Relaxed structures from a DFT study of an O vacancy near the interface of amorphous SiO2 on amorphous InGaZnO4

They can include metastable forms and reference structures, such as a clean host or a free molecule. Learned potentials proposed many of the starting structures, and made any amorphous part.

A periodic cell (Ga20In20O149Si35Zn20, charge +2), relaxed in r2SCAN:
244
Lattice="11 0 0 0 11 0 0 0 26.3236" pbc="T T T"
Si 9.358 10.064 0.163
O 4.7 10.229 0.204
O 7.685 10.023 0.284
O 6.706 1.856 0.359
O 4.59 3.655 0.596
Zn 0.457 5.7 0.57
O 1.655 7.344 0.56
Ga 6.253 0.139 0.748
O 9.899 0.53 0.655
Zn 8.741 2.14 0.655
O 1.973 2.348 0.672
O 1.924 10.242 0.714
In 5.439 5.748 0.886
O 9.542 5.931 0.994
O 10.062 8.954 1.126
O 6.659 7.463 1.167
In 0.86 0.785 1.607
Zn 2.841 3.666 1.903
In 8.656 7.506 1.883
Ga 1.011 8.636 1.865
O 1.036 4.662 2.193
O 8.988 3.155 2.256
O 6.122 0.038 2.569
O 4.393 5.505 2.65
O 2.863 8.562 2.794
Zn 4.665 9.522 2.805
Ga 10.633 3.613 2.893
O 6.105 3.068 3.103
O 0.115 7.415 3.073
O 0.674 10.166 3.107
O 3.508 0.061 3.165
O 0.33 1.938 3.237
Zn 3.322 6.872 3.385
In 4.832 1.548 3.586
Zn 7.851 2.469 3.639
O 3.192 2.903 3.621
O 8.36 8.594 3.608
Ga 5.599 4.68 3.817
Zn 7.354 10.212 3.871
Zn 0.776 5.827 4.017
O 7.049 5.804 4.023
Ga 2.283 10.076 4.089
O 8.409 0.745 4.447
O 5.717 9.027 4.44
O 10.364 4.496 4.545
In 10.628 0.63 4.718
In 10.114 8.241 4.732
O 2.485 6.122 4.901
Zn 6.977 7.563 4.958
Ga 2.66 2.211 5.237
O 1.774 0.585 5.33
O 4.861 4.577 5.486
In 8.425 5.042 5.469
O 7.397 3.195 5.591
O 2.756 9.034 5.584
O 4.421 1.68 5.741
O 10.749 9.855 5.803
O 8.721 7.075 5.877
O 0.281 6.992 6.05
Zn 4.791 9.03 6.145
O 1.961 3.584 6.324
Ga 3.251 5.008 6.275
O 10.247 1.893 6.367
Zn 10.952 3.714 6.446
Ga 1.968 7.565 6.465
In 8.148 1.414 6.553
Ga 5.753 3.547 6.77
O 6.226 7.874 6.99
O 8.143 10.428 7.175
In 1.975 10.506 7.213
O 9.524 4.84 7.315
O 3.116 6.443 7.399
Ga 10.074 6.709 7.49
Ga 4.549 0.963 7.604
O 6.208 1.813 7.591
O 6.72 4.943 7.646
Zn 10.031 9.861 7.629
O 4.276 10.143 7.599
O 4.112 3.888 7.886
Ga 7.529 8.841 7.892
O 2.767 1.327 7.976
O 1.626 8.633 8.082
O 9.246 8.174 8.312
Ga 2.449 3.067 8.41
Zn 10.465 1.7 8.523
O 8.582 2.266 8.514
Zn 5.734 6.598 8.459
O 0.334 10.996 8.486
O 0.603 3.32 8.73
Ga 8.017 4.069 8.675
O 0.43 6.211 8.748
In 2.333 7.019 9.379
Ga 6.744 1.506 9.476
O 4.378 7.668 9.507
O 4.98 0.77 9.649
O 6.873 9.203 9.579
Ga 10.821 4.756 9.657
In 4.777 9.648 9.806
O 6.638 3.339 9.918
Zn 4.841 4.112 9.87
O 8.991 4.967 9.957
Zn 0.932 9.704 10.038
O 3.121 3.041 10.208
O 6.311 6.155 10.433
O 3.517 5.567 10.551
O 2.848 10.169 10.739
O 7.65 0.721 10.846
O 10.309 10.403 10.861
In 3.147 1.169 11.038
In 8.374 9.656 10.963
O 1.402 8.04 11.062
O 0.559 5.018 11.323
Ga 7.95 5.886 11.254
Ga 4.788 6.756 11.339
O 9.774 2.545 11.411
Zn 2.377 4.295 11.514
O 8.967 7.359 11.67
Ga 10.584 0.939 11.883
In 7.751 2.648 11.871
O 1.279 1.662 11.98
O 4.779 8.55 12.031
O 5.695 2.503 12.316
In 0.161 6.95 12.357
Zn 10.576 3.877 12.607
O 7.604 4.656 12.58
In 2.712 8.967 12.757
O 7.595 9.513 12.88
O 3.602 1.128 13.092
O 4.58 5.755 13.064
O 9.919 0.084 13.433
O 2.468 4.199 13.44
O 2.203 6.897 13.372
Si 5.117 1.559 13.541
O 10.231 5.538 13.633
Zn 8.528 7.921 13.588
Ga 5.763 9.221 13.552
O 5.932 0.156 13.677
O 10.427 8.424 13.696
O 1.371 10.21 13.739
Zn 7.907 0.208 13.866
In 5.967 4.259 13.911
Si 3.126 5.652 13.891
In 1.904 2.085 14.018
O 8.214 2.124 14.022
O 10.85 2.716 14.132
Si 10.845 9.92 14.156
O 6.628 7.75 14.38
O 4.078 9.224 14.518
O 5.123 2.572 14.77
Si 9.467 2.582 14.985
Si 9.76 5.491 15.186
O 8.651 6.687 15.4
O 9.088 4.064 15.528
O 3.433 5.658 15.475
O 6.367 5.316 15.557
Si 6.994 6.757 15.627
O 10.379 10.052 15.716
O 2.111 2.065 15.988
O 0.039 5.722 16.127
Si 4.043 9.703 16.093
O 9.724 1.573 16.216
O 5.386 10.58 16.287
O 7.897 10.79 16.445
O 2.737 10.552 16.486
Si 9.507 0.031 16.661
O 4.393 3.74 17.049
Si 3.592 5.12 17.007
O 6.632 7.454 17.032
Si 2.463 1.029 17.144
O 4.183 8.469 17.113
Si 6.511 0.182 17.257
O 6.309 1.78 17.402
O 2.09 4.958 17.613
Si 0.576 5.524 17.629
Si 4.96 2.535 17.935
Si 5.242 7.511 17.874
O 3.783 1.427 18.018
O 4.458 6.11 17.96
O 1.248 0.955 18.207
O 9.909 10.776 18.192
O 0.566 6.999 18.301
O 10.583 4.554 18.474
O 6.476 10.523 18.74
Si 10.909 0.73 19.051
O 10.046 2.08 19.287
O 5.724 8.065 19.329
O 5.354 3.119 19.405
O 2.606 8.063 19.646
Si 10.328 3.59 19.747
Si 1.135 7.384 19.747
Si 5.861 9.588 19.905
O 4.336 9.949 20.341
O 3.121 4.106 20.385
O 0.289 0.066 20.466
O 0.156 8.433 20.493
Si 4.692 3.882 20.643
O 1.268 6.046 20.64
O 0.65 3.51 20.665
O 9.104 4.139 20.695
O 5.31 5.367 20.899
Si 3.334 8.809 20.891
Si 1.757 4.581 21.078
O 6.702 9.716 21.279
Si 0.618 9.751 21.325
O 2.182 9.58 21.727
O 4.06 7.655 21.799
O 4.887 3.008 21.997
Si 5.021 6.393 22.111
Si 8.787 3.969 22.266
O 7.465 3.093 22.535
O 6.469 6.96 22.535
O 1.921 4.624 22.684
O 10.834 9.848 22.719
O 6.047 0.834 22.803
Si 6.743 10.376 22.773
O 8.902 8.071 22.928
Si 6.044 2.429 22.952
O 10.091 3.356 23.002
O 8.567 5.41 23.067
O 8.325 10.646 23.063
O 4.368 5.508 23.346
Si 7.877 6.886 23.274
Si 9.437 9.54 23.405
Si 2.922 4.964 23.88
O 6.114 9.446 23.93
O 5.684 2.825 24.495
Si 10.542 3.323 24.553
O 0.707 2.21 24.733
O 2.349 6.229 24.74
O 2.942 3.592 24.787
O 7.631 6.91 24.896
O 9.718 9.605 24.997
O 2.892 8.973 25.075
O 2.972 0.806 25.156
O 10.893 4.8 25.183
Si 2.206 2.259 25.371
O 9.132 3.037 25.355
In 8.708 5.177 25.605
In 6.209 8.409 25.645
Si 2.802 7.456 25.687
Si 3.125 10.36 25.921
Si 5.878 3.155 26.056
O 4.37 7.179 26.115
O 6.835 4.486 26.252

A periodic cell (Ga20In20O149Si35Zn20, charge +2), relaxed in r2SCAN:
244
Lattice="11 0 0 0 11 0 0 0 26.3236" pbc="T T T"
O 7.568 9.929 0.037
Si 9.248 10.044 0.072
O 4.666 10.29 0.129
O 6.742 1.907 0.33
O 9.676 0.494 0.507
O 4.648 3.717 0.509
Ga 6.323 0.181 0.609
Zn 8.848 2.156 0.62
Zn 0.424 5.702 0.633
O 1.531 7.475 0.586
O 2.182 2.463 0.694
O 1.995 10.389 0.735
In 5.379 5.76 0.837
O 9.504 5.998 0.988
O 6.551 7.479 1.16
O 9.838 8.983 1.205
Ga 0.653 8.694 1.791
Zn 3.047 3.768 1.95
In 8.498 7.448 1.952
In 1.862 0.956 2.136
Zn 4.598 9.561 2.099
O 9.027 3.189 2.241
O 1.067 4.657 2.22
O 6.157 10.782 2.377
O 4.404 5.264 2.637
Ga 10.706 3.516 2.876
O 3.309 8.404 2.851
O 10.994 7.385 3.064
O 0.872 10.008 3.137
O 3.509 10.962 3.081
O 0.358 1.838 3.231
O 6.059 2.755 3.188
Zn 7.91 2.329 3.525
O 3.12 2.517 3.473
Zn 3.477 6.703 3.464
Ga 5.646 4.43 3.801
O 8.122 8.423 3.77
In 5.028 1.106 3.946
Zn 7.382 10.204 3.87
O 7.033 5.655 4.014
Zn 0.762 5.804 4.007
Ga 2.492 9.729 4.033
O 8.555 0.69 4.373
O 10.421 4.386 4.542
In 10.726 0.519 4.706
In 10.059 8.152 4.767
O 2.489 6.027 4.894
O 5.832 10.43 5.004
Zn 7.04 7.304 5.13
Ga 2.657 2.152 5.223
O 1.878 0.465 5.331
O 4.844 4.498 5.447
In 8.491 4.829 5.406
O 7.37 3.07 5.582
O 2.932 8.903 5.609
O 10.753 9.752 5.79
O 4.377 1.804 5.905
O 8.794 6.848 5.877
O 0.325 6.92 6.018
Zn 4.919 9.245 6.166
O 1.958 3.516 6.301
Ga 3.256 4.922 6.291
O 10.276 1.773 6.369
In 8.148 1.29 6.5
Zn 10.974 3.59 6.453
Ga 2.021 7.486 6.457
Ga 5.707 3.427 6.747
O 6.248 7.886 6.848
In 2.021 10.454 7.229
O 9.53 4.704 7.305
O 8.243 10.37 7.253
O 3.171 6.368 7.4
Ga 10.103 6.575 7.454
O 6.222 1.719 7.616
O 6.675 4.877 7.612
Ga 4.531 0.944 7.733
Zn 10.107 9.733 7.651
O 4.218 10.125 7.713
O 4.099 3.846 7.908
Ga 7.561 8.791 7.888
O 1.621 8.555 8.024
O 2.742 1.272 8.118
O 9.252 8.047 8.251
Zn 5.639 6.509 8.376
Zn 10.46 1.608 8.495
O 8.582 2.196 8.484
Ga 2.448 3.03 8.461
O 0.366 10.911 8.498
Ga 8.016 4.014 8.63
O 0.6 3.241 8.749
O 0.458 6.107 8.709
In 2.327 6.988 9.363
Ga 6.808 1.458 9.46
O 4.396 7.638 9.461
O 6.884 9.136 9.561
O 5.015 0.74 9.719
Ga 10.812 4.685 9.656
O 6.666 3.293 9.908
Zn 4.873 4.082 9.896
O 8.981 4.942 9.913
In 4.79 9.61 9.855
Zn 0.938 9.71 10.082
O 3.147 3.038 10.249
O 6.282 6.076 10.402
O 3.495 5.566 10.551
O 2.851 10.139 10.783
O 7.667 0.682 10.865
O 10.3 10.395 10.868
In 3.149 1.149 11.042
O 1.384 8.016 11.029
In 8.374 9.624 10.966
Ga 7.938 5.856 11.21
O 0.545 5.001 11.317
Ga 4.79 6.725 11.32
O 9.764 2.543 11.403
Zn 2.37 4.295 11.524
O 8.941 7.341 11.642
Ga 10.571 0.938 11.882
In 7.74 2.636 11.862
O 1.274 1.642 11.975
O 4.794 8.525 12.006
O 5.688 2.516 12.318
In 0.152 6.94 12.337
Zn 10.549 3.88 12.602
O 7.612 4.65 12.566
In 2.712 8.956 12.757
O 7.595 9.494 12.884
O 3.596 1.133 13.1
O 4.581 5.744 13.056
O 9.913 0.081 13.435
O 2.462 4.202 13.449
O 2.203 6.895 13.352
Si 5.115 1.558 13.537
Ga 5.768 9.211 13.538
O 5.932 0.152 13.642
O 10.22 5.543 13.623
Zn 8.516 7.887 13.573
O 10.411 8.415 13.671
O 1.361 10.188 13.736
Zn 7.903 0.202 13.862
In 5.976 4.252 13.907
Si 3.127 5.654 13.885
In 1.896 2.089 14.012
O 8.209 2.123 14.017
O 10.844 2.716 14.116
Si 10.834 9.906 14.148
O 6.612 7.734 14.374
O 4.081 9.227 14.495
O 5.137 2.562 14.774
Si 9.465 2.581 14.975
Si 9.758 5.493 15.179
O 8.645 6.685 15.392
O 9.091 4.064 15.522
O 3.432 5.686 15.468
O 6.367 5.306 15.557
Si 6.988 6.75 15.625
O 10.369 10.036 15.71
O 2.089 2.072 15.985
O 0.041 5.734 16.109
Si 4.046 9.714 16.07
O 9.735 1.571 16.201
O 5.387 10.597 16.257
O 7.894 10.803 16.418
O 2.74 10.562 16.462
Si 9.505 0.032 16.646
O 4.383 3.757 17.029
Si 3.589 5.14 16.998
O 6.634 7.452 17.03
Si 2.461 1.034 17.133
O 4.192 8.481 17.088
Si 6.509 0.201 17.23
O 6.307 1.799 17.379
O 2.088 4.979 17.604
Si 0.579 5.557 17.613
Si 4.958 2.553 17.913
Si 5.241 7.527 17.866
O 3.785 1.438 17.997
O 4.453 6.128 17.956
O 1.257 0.936 18.206
O 9.897 10.796 18.182
O 0.576 7.044 18.261
O 10.583 4.599 18.468
O 6.475 10.541 18.711
Si 10.904 0.747 19.038
O 10.067 2.117 19.256
O 5.714 8.095 19.317
O 5.353 3.144 19.378
O 2.603 8.147 19.604
Si 10.338 3.624 19.732
Si 1.151 7.43 19.706
Si 5.868 9.619 19.889
O 4.352 9.999 20.342
O 3.114 4.064 20.405
O 0.252 0.089 20.463
O 0.157 8.449 20.475
Si 4.695 3.891 20.629
O 1.326 6.078 20.567
O 0.649 3.555 20.666
O 9.119 4.162 20.688
O 5.258 5.397 20.873
Si 3.324 8.87 20.867
Si 1.766 4.619 21.067
O 6.737 9.754 21.247
Si 0.595 9.772 21.314
O 2.166 9.63 21.706
O 4.037 7.699 21.761
O 4.95 3.029 21.976
Si 4.993 6.438 22.077
Si 8.824 3.961 22.26
O 7.542 3.022 22.492
O 6.464 6.978 22.456
O 1.908 4.74 22.673
O 10.797 9.853 22.702
O 6.06 0.832 22.814
Si 6.707 10.35 22.768
Si 6.098 2.428 22.924
O 8.918 8.014 22.86
O 10.151 3.415 23.006
O 8.522 5.385 23.065
Si 7.852 6.872 23.22
O 8.273 10.55 23.185
O 4.349 5.603 23.351
Si 9.434 9.461 23.417
O 5.949 9.407 23.832
Si 2.903 5.053 23.883
O 5.76 2.882 24.452
Si 10.563 3.401 24.572
O 0.726 2.309 24.819
O 2.959 3.669 24.751
O 2.315 6.289 24.787
O 7.578 6.932 24.839
O 2.792 9.039 25.049
O 9.757 9.401 25.005
O 2.976 0.888 25.076
O 10.901 4.888 25.196
O 9.135 3.128 25.334
Si 2.246 2.344 25.389
In 8.718 5.246 25.577
In 6.159 8.399 25.56
Si 2.706 7.547 25.721
Si 3.069 10.446 25.842
Si 5.952 3.207 26.01
O 4.268 7.276 26.193
O 6.874 4.551 26.251

A periodic cell (Ga20In20O149Si35Zn20, charge +2), relaxed in r2SCAN:
244
Lattice="11 0 0 0 11 0 0 0 26.3236" pbc="T T T"
O 7.577 9.963 0.057
Si 9.257 10.049 0.056
O 4.702 10.333 0.133
O 9.739 0.505 0.397
O 6.769 1.928 0.372
Zn 8.902 2.149 0.536
O 4.653 3.73 0.525
Zn 0.416 5.751 0.607
O 1.519 7.543 0.637
Ga 6.341 0.204 0.662
O 2.168 2.504 0.718
In 5.377 5.786 0.842
O 2.109 10.462 0.814
O 9.507 6.073 0.975
O 6.566 7.491 1.15
O 9.824 9.036 1.238
Zn 3.04 3.831 1.942
Ga 0.608 8.727 1.861
In 8.487 7.482 1.989
O 9.102 3.229 2.116
Zn 4.543 9.634 2.119
In 1.959 1.005 2.206
O 1.063 4.718 2.193
O 6.128 10.791 2.425
O 4.381 5.311 2.631
Ga 10.737 3.533 2.84
O 3.33 8.45 2.944
O 6.101 2.865 3.149
O 10.876 7.44 3.106
O 0.907 10.048 3.172
O 3.571 0.001 3.266
O 0.485 1.931 3.31
Zn 7.935 2.364 3.349
O 3.184 2.578 3.47
Zn 3.418 6.716 3.469
Ga 5.636 4.502 3.81
O 8.033 8.493 3.789
Zn 7.434 10.328 3.868
In 5.093 1.246 4.03
O 7.016 5.735 3.97
Zn 0.668 5.839 3.959
O 8.718 0.793 4.133
Ga 2.502 9.745 4.118
O 10.362 4.404 4.503
In 10.731 0.564 4.718
O 2.371 6.015 4.835
In 9.93 8.195 4.817
Zn 6.949 7.345 5.129
O 6.353 0.134 5.247
Ga 2.603 2.219 5.191
O 1.835 0.535 5.388
In 8.451 4.854 5.372
O 4.816 4.628 5.458
O 7.263 3.178 5.63
O 2.751 8.907 5.72
O 10.681 9.778 5.818
O 4.291 1.924 5.949
O 8.683 6.862 5.905
O 0.162 6.898 6.029
Ga 3.177 5.008 6.246
In 7.914 1.234 6.327
O 10.123 1.806 6.342
O 1.894 3.564 6.296
Zn 10.9 3.591 6.409
Ga 1.743 7.566 6.512
Ga 5.64 3.524 6.772
O 6.245 7.886 6.867
Zn 4.355 8.345 7.087
O 9.472 4.715 7.312
O 3.077 6.538 7.282
In 1.999 10.533 7.272
O 8.222 10.476 7.426
Ga 9.991 6.572 7.502
Ga 4.533 0.933 7.665
O 6.125 1.847 7.676
O 6.63 4.911 7.739
Zn 10.067 9.799 7.695
O 4.15 10.15 7.707
O 3.992 4.011 7.902
Ga 7.51 8.858 7.872
O 1.54 8.618 8.136
O 2.779 1.309 8.229
O 9.202 8.083 8.258
Zn 10.35 1.635 8.4
Ga 2.406 3.076 8.428
O 8.494 2.194 8.478
O 0.343 10.989 8.502
Ga 8.012 3.999 8.638
Zn 5.857 6.486 8.63
O 0.561 3.246 8.733
O 0.456 6.129 8.701
O 4.407 7.747 9.087
In 2.356 7.004 9.385
Ga 6.825 1.469 9.45
Ga 10.819 4.692 9.649
O 6.866 9.071 9.595
O 5.045 0.708 9.754
Zn 4.856 4.054 9.853
O 8.981 4.954 9.923
In 4.81 9.605 9.934
O 6.652 3.316 9.969
Zn 0.94 9.673 10.037
O 3.138 3.108 10.245
O 3.579 5.677 10.595
O 6.321 6.189 10.571
O 2.86 10.12 10.794
O 7.681 0.675 10.874
In 3.133 1.161 10.94
In 8.374 9.607 10.949
O 10.309 10.335 10.857
O 1.418 8.004 11.062
O 0.573 5.001 11.305
Ga 8.001 5.834 11.288
O 9.769 2.54 11.401
Zn 2.412 4.347 11.541
Ga 4.854 6.603 11.618
O 9.008 7.32 11.68
Ga 10.56 0.912 11.823
O 1.266 1.604 11.927
In 7.749 2.636 11.855
O 4.779 8.454 12.004
O 5.719 2.522 12.388
In 0.173 6.925 12.352
Zn 10.611 3.848 12.598
O 7.637 4.629 12.625
In 2.689 8.965 12.761
O 7.597 9.452 12.878
O 3.596 1.109 13.021
O 4.6 5.627 13.2
O 9.904 0.069 13.401
O 2.245 6.861 13.362
Si 5.094 1.51 13.531
O 2.427 4.168 13.466
Ga 5.772 9.182 13.546
O 5.923 0.108 13.609
O 10.266 5.515 13.631
Zn 8.55 7.885 13.594
O 10.454 8.413 13.693
Zn 7.899 0.195 13.806
O 1.365 10.232 13.76
In 1.88 1.977 13.977
O 8.19 2.113 14.035
In 6.05 4.116 14.02
Si 3.097 5.594 13.957
O 10.843 2.674 14.111
Si 10.831 9.921 14.149
O 6.595 7.683 14.361
O 4.077 9.212 14.487
O 5.092 2.453 14.819
Si 9.467 2.563 14.973
Si 9.776 5.475 15.177
O 8.649 6.666 15.368
O 9.097 4.051 15.511
O 3.37 5.662 15.536
O 6.38 5.27 15.607
Si 6.99 6.721 15.626
O 10.349 10.05 15.704
O 2.084 2.02 15.952
O 0.045 5.719 16.125
Si 4.044 9.691 16.07
O 9.725 1.572 16.214
O 5.379 10.583 16.255
O 7.879 10.803 16.428
O 2.732 10.523 16.47
Si 9.486 0.034 16.655
O 6.638 7.433 17.028
Si 2.447 1.002 17.123
O 4.361 3.741 17.061
Si 3.564 5.123 17.06
O 4.2 8.448 17.074
Si 6.494 0.196 17.235
O 6.285 1.792 17.4
Si 0.56 5.554 17.641
O 2.067 4.967 17.678
Si 4.931 2.53 17.941
Si 5.248 7.51 17.873
O 3.763 1.411 17.997
O 4.453 6.115 17.988
O 1.239 0.919 18.192
O 9.881 10.791 18.19
O 0.551 7.048 18.269
O 10.545 4.606 18.479
O 6.466 10.534 18.714
Si 10.894 0.743 19.04
O 10.069 2.117 19.259
O 5.716 8.092 19.318
O 5.309 3.113 19.413
O 2.58 8.171 19.591
Si 10.315 3.626 19.743
Si 1.136 7.441 19.709
Si 5.861 9.616 19.895
O 4.343 10 20.335
O 0.242 0.091 20.469
O 3.088 4.041 20.466
O 0.141 8.453 20.485
O 1.334 6.093 20.57
O 0.62 3.583 20.683
Si 4.671 3.875 20.668
O 9.08 4.149 20.683
O 5.229 5.386 20.889
Si 3.307 8.88 20.86
Si 1.742 4.635 21.1
Si 0.58 9.776 21.323
O 6.725 9.76 21.254
O 4.015 7.703 21.744
O 2.154 9.638 21.707
O 4.948 3.03 22.019
Si 4.97 6.446 22.077
Si 8.806 3.962 22.261
O 6.443 6.988 22.435
O 7.545 2.999 22.511
O 1.871 4.791 22.707
O 10.784 9.85 22.713
O 6.051 0.825 22.84
O 8.902 8.004 22.835
Si 6.697 10.345 22.781
Si 6.099 2.421 22.958
O 10.16 3.449 22.983
O 8.488 5.385 23.051
Si 7.827 6.873 23.207
O 8.263 10.536 23.203
O 4.32 5.642 23.367
Si 9.42 9.438 23.418
O 5.935 9.394 23.833
Si 2.873 5.111 23.914
O 5.773 2.875 24.487
Si 10.564 3.45 24.55
O 0.725 2.362 24.825
O 2.944 3.731 24.787
O 2.297 6.352 24.825
O 7.553 6.941 24.823
O 9.729 9.335 25.009
O 2.983 0.945 25.091
O 2.783 9.101 25.09
O 10.89 4.937 25.18
O 9.122 3.178 25.285
Si 2.239 2.394 25.414
In 8.707 5.283 25.592
In 6.166 8.428 25.58
Si 2.695 7.609 25.766
Si 3.105 10.51 25.865
Si 5.965 3.219 26.042
O 4.252 7.324 26.236
O 6.875 4.572 26.27

A periodic cell (Ga20In20O149Si35Zn20, charge +1, net moment 1 μB), relaxed in r2SCAN:
244
Lattice="11 0 0 0 11 0 0 0 26.3236" pbc="T T T"
O 7.563 9.96 0.043
Si 9.243 10.059 0.083
O 4.662 10.322 0.136
O 6.741 1.926 0.338
O 9.683 0.515 0.486
O 4.639 3.73 0.523
Ga 6.315 0.202 0.637
Zn 8.847 2.17 0.634
Zn 0.421 5.742 0.645
O 1.514 7.511 0.574
O 2.166 2.502 0.707
O 1.995 10.436 0.745
In 5.362 5.784 0.859
O 9.507 6.024 1.008
O 6.546 7.497 1.159
O 9.833 9.002 1.213
Ga 0.65 8.722 1.814
Zn 3.02 3.816 1.974
In 8.486 7.463 1.985
Zn 4.578 9.578 2.126
In 1.86 0.994 2.159
O 9.018 3.217 2.241
O 1.058 4.692 2.226
O 6.14 10.791 2.399
O 4.374 5.295 2.651
O 3.241 8.436 2.838
Ga 10.692 3.553 2.885
O 0 7.424 3.087
O 0.851 10.064 3.142
O 3.505 10.989 3.108
O 0.35 1.88 3.245
O 6.047 2.789 3.191
Zn 7.898 2.369 3.538
O 3.107 2.548 3.482
Zn 3.511 6.762 3.513
Ga 5.638 4.467 3.804
O 8.118 8.46 3.788
Zn 7.368 10.231 3.897
In 5.024 1.144 3.967
O 7.034 5.683 3.998
Zn 0.766 5.842 4.008
Ga 2.464 9.763 4.046
O 8.552 0.723 4.375
O 10.415 4.429 4.549
In 10.712 0.543 4.709
In 10.037 8.18 4.793
O 2.48 6.07 4.916
Zn 6.991 7.342 5.117
O 5.852 10.515 5.065
Ga 2.642 2.19 5.231
O 1.866 0.503 5.342
In 8.475 4.873 5.41
O 4.837 4.534 5.456
O 7.358 3.101 5.595
O 2.91 8.935 5.622
O 10.769 9.778 5.811
O 4.359 1.85 5.926
O 8.754 6.892 5.912
O 0.303 6.948 6.048
Zn 4.919 9.257 6.15
O 1.946 3.548 6.323
Ga 3.248 4.957 6.302
O 10.261 1.804 6.374
Zn 10.957 3.624 6.437
In 8.125 1.306 6.497
Ga 2.002 7.515 6.473
Ga 5.696 3.451 6.749
O 6.229 7.903 6.886
In 2.009 10.481 7.23
O 9.517 4.73 7.32
O 8.239 10.399 7.284
O 3.15 6.396 7.421
Ga 10.08 6.605 7.477
O 6.212 1.742 7.63
O 6.66 4.892 7.634
Ga 4.526 0.962 7.728
Zn 10.1 9.762 7.662
O 4.214 10.144 7.71
O 4.088 3.879 7.922
Ga 7.555 8.807 7.891
O 2.742 1.288 8.149
O 1.618 8.587 8.059
O 9.247 8.08 8.293
Zn 5.636 6.541 8.375
Zn 10.454 1.637 8.475
O 8.57 2.212 8.494
Ga 2.441 3.053 8.464
O 0.361 10.943 8.509
Ga 8.012 4.031 8.629
O 0.437 6.138 8.739
O 0.596 3.26 8.771
In 2.319 6.998 9.377
Ga 6.811 1.472 9.464
O 4.386 7.651 9.488
O 6.872 9.153 9.57
O 5.017 0.754 9.733
Ga 10.805 4.7 9.666
In 4.781 9.628 9.84
O 6.663 3.308 9.925
Zn 4.87 4.109 9.884
O 8.972 4.941 9.935
Zn 0.943 9.711 10.058
O 3.147 3.058 10.259
O 6.278 6.093 10.42
O 3.488 5.582 10.57
O 2.848 10.151 10.79
O 7.673 0.702 10.881
In 8.377 9.632 10.941
O 10.309 10.386 10.881
In 3.15 1.162 11.03
O 1.384 8.032 11.052
Ga 7.933 5.87 11.219
O 0.542 5.012 11.331
Ga 4.783 6.747 11.324
O 9.769 2.553 11.419
Zn 2.368 4.305 11.532
O 8.947 7.346 11.655
In 7.742 2.672 11.849
Ga 10.574 0.942 11.87
O 1.274 1.646 11.983
O 4.784 8.537 12.027
O 5.698 2.536 12.343
In 0.143 6.95 12.342
Zn 10.559 3.885 12.615
O 7.611 4.672 12.586
In 2.703 8.968 12.752
O 7.585 9.503 12.861
O 3.599 1.147 13.098
O 4.574 5.76 13.075
O 9.919 0.096 13.437
O 2.193 6.908 13.373
Si 5.114 1.572 13.55
O 2.458 4.212 13.463
Ga 5.763 9.228 13.539
O 10.22 5.55 13.637
Zn 8.51 7.91 13.571
O 5.932 0.166 13.658
O 10.405 8.427 13.685
Zn 7.908 0.229 13.778
O 1.362 10.196 13.76
In 5.966 4.262 13.909
Si 3.12 5.667 13.896
In 1.897 2.091 14.011
O 8.21 2.137 14.017
O 10.848 2.73 14.139
Si 10.831 9.918 14.156
O 6.622 7.767 14.395
O 4.078 9.246 14.507
O 5.125 2.572 14.791
Si 9.461 2.588 14.981
Si 9.752 5.498 15.187
O 8.643 6.691 15.409
O 9.085 4.07 15.535
O 3.42 5.699 15.483
O 6.356 5.327 15.558
Si 6.988 6.765 15.633
O 10.358 10.048 15.717
O 2.093 2.078 15.987
O 0.035 5.738 16.12
Si 4.045 9.729 16.078
O 9.722 1.58 16.212
O 5.378 10.62 16.276
O 2.737 10.57 16.485
O 7.888 10.803 16.463
Si 9.496 0.04 16.657
O 4.38 3.775 17.044
Si 3.583 5.157 17.009
O 6.635 7.455 17.046
Si 2.463 1.048 17.141
O 4.194 8.494 17.096
Si 6.503 0.218 17.247
O 6.307 1.818 17.392
O 2.083 4.993 17.622
Si 0.572 5.565 17.623
Si 4.957 2.569 17.923
Si 5.24 7.54 17.875
O 3.785 1.455 18.007
O 4.446 6.144 17.97
O 1.262 0.963 18.219
O 9.911 10.802 18.189
O 0.562 7.054 18.27
O 10.578 4.606 18.479
O 6.455 10.568 18.733
Si 10.908 0.758 19.045
O 10.064 2.123 19.267
O 5.709 8.112 19.327
O 5.35 3.158 19.39
O 2.59 8.158 19.611
Si 10.334 3.63 19.744
Si 1.139 7.439 19.714
Si 5.855 9.635 19.903
O 3.11 4.077 20.412
O 4.336 10.009 20.352
O 0.257 0.099 20.47
O 0.146 8.459 20.484
Si 4.691 3.904 20.642
O 1.315 6.087 20.573
O 0.647 3.563 20.674
O 9.112 4.165 20.694
O 5.255 5.409 20.882
Si 3.314 8.877 20.877
Si 1.761 4.63 21.077
Si 0.586 9.781 21.325
O 6.725 9.771 21.257
O 2.155 9.632 21.718
O 4.029 7.707 21.764
O 4.943 3.041 21.986
Si 4.991 6.45 22.087
Si 8.815 3.977 22.269
O 7.533 3.036 22.499
O 6.46 6.995 22.458
O 1.905 4.756 22.679
O 10.787 9.868 22.71
O 6.051 0.847 22.823
Si 6.701 10.366 22.781
Si 6.09 2.444 22.941
O 8.908 8.035 22.854
O 10.143 3.433 23.013
O 8.515 5.406 23.049
Si 7.848 6.889 23.226
O 8.269 10.571 23.184
O 4.344 5.617 23.355
Si 9.423 9.476 23.426
O 5.951 9.415 23.837
Si 2.892 5.087 23.894
O 5.75 2.898 24.464
Si 10.556 3.431 24.583
O 0.725 2.344 24.82
O 2.948 3.712 24.77
O 2.302 6.343 24.762
O 7.581 6.95 24.841
O 9.741 9.408 25.011
O 2.976 0.93 25.085
O 2.787 9.082 25.056
O 10.894 4.92 25.198
O 9.131 3.154 25.345
Si 2.24 2.381 25.407
In 8.71 5.27 25.612
In 6.154 8.421 25.581
Si 2.695 7.586 25.721
Si 3.069 10.487 25.856
Si 5.944 3.225 26.026
O 4.253 7.298 26.19
O 6.859 4.576 26.251
